Relaxed surfaces of K3GaO3 (P63/m)

Miller indices refer to the conventional cell with roughly a = 7.8 Å, c = 5.3 Å. A slab's termination, or an adsorbate's site, needn't be the most stable one. Unless it was free, the lattice is the bulk crystal's, which may come from another functional.

A (0001) slab (4 Ga, 12 K and 12 O atoms), relaxed in r2SCAN:
28
Lattice="7.6498 0 0 -3.8249 6.6249 0 0 0 23.8981" pbc="T T F"
Ga 0 4.417 7.71
K 2.32 0.559 7.834
K 6.006 1.73 7.834
O 0.812 2.819 7.821
K 3.149 4.336 7.834
O -1.79 4.513 7.821
O 0.978 5.919 7.821
O 2.764 0.768 10.548
O 5.602 2.01 10.548
Ga 3.825 2.208 10.536
O 3.108 3.847 10.548
K 0.662 2.397 10.564
K -2.08 4.853 10.564
K 1.418 6 10.564
K 2.407 0.625 13.334
K 5.905 1.772 13.334
O 0.717 2.778 13.35
K 3.163 4.228 13.334
O -1.777 4.615 13.35
O 1.06 5.857 13.35
Ga 0 4.417 13.362
O 2.847 0.706 16.077
O 5.615 2.112 16.077
K 0.676 2.289 16.064
O 3.013 3.806 16.077
K -2.181 4.895 16.064
K 1.505 6.066 16.064
Ga 3.825 2.208 16.188

A (10-12) slab (8 Ga, 24 K and 24 O atoms), relaxed in r2SCAN:
56
Lattice="7.6498 0 0 0 14.3686 0 0 0 26.2832" pbc="T T F"
K 2.769 13.983 7.757
O 4.873 12.753 8.39
K 5.307 4.984 8.853
Ga 3.852 11.386 8.885
O 2.07 11.613 8.872
K 7.05 11.522 8.958
O 3.024 4.012 9.287
Ga 3.82 2.448 9.581
K 0.663 2.827 9.645
O 5.609 2.451 9.691
O 4.596 9.968 9.671
O 2.76 1.049 9.944
K 2.141 9.19 10.176
K 5.393 14.264 10.544
K 6.186 8.356 10.73
O 0.9 7.145 11.207
K 1.775 13.175 11.157
O 5.795 5.816 11.283
K 3.049 5.58 11.473
Ga 7.574 5.683 11.487
O 6.962 12.243 11.618
O 0.654 4.149 12.029
K 5.85 3.202 12.327
K 4.514 11.007 12.328
Ga 0.042 10.823 12.42
O 1.817 10.632 12.495
K 2.379 2.156 12.655
O 6.626 9.568 13.122
O 4.849 0.842 13.161
K 1.446 8.254 13.628
O 2.008 14.147 13.788
Ga 3.783 13.956 13.863
K 5.625 7.208 13.956
K 6.961 13.772 13.955
O 3.171 6.261 14.254
O 4.513 12.535 14.665
Ga 3.9 4.727 14.796
K 0.776 4.83 14.81
O 5.679 4.594 15
O 2.925 3.265 15.076
K 2.05 11.604 15.126
K 5.289 2.054 15.553
K 6.082 10.515 15.739
K 1.684 1.22 16.107
O 1.065 9.361 16.34
O 6.879 0.442 16.612
K 3.161 7.583 16.638
O 5.866 7.959 16.592
Ga 0.005 7.962 16.703
O 0.801 6.398 16.996
K 4.425 13.257 17.326
K 6.168 5.426 17.431
O 1.755 13.166 17.411
Ga 7.622 13.393 17.398
O 6.601 12.026 17.893
K 1.056 10.796 18.526
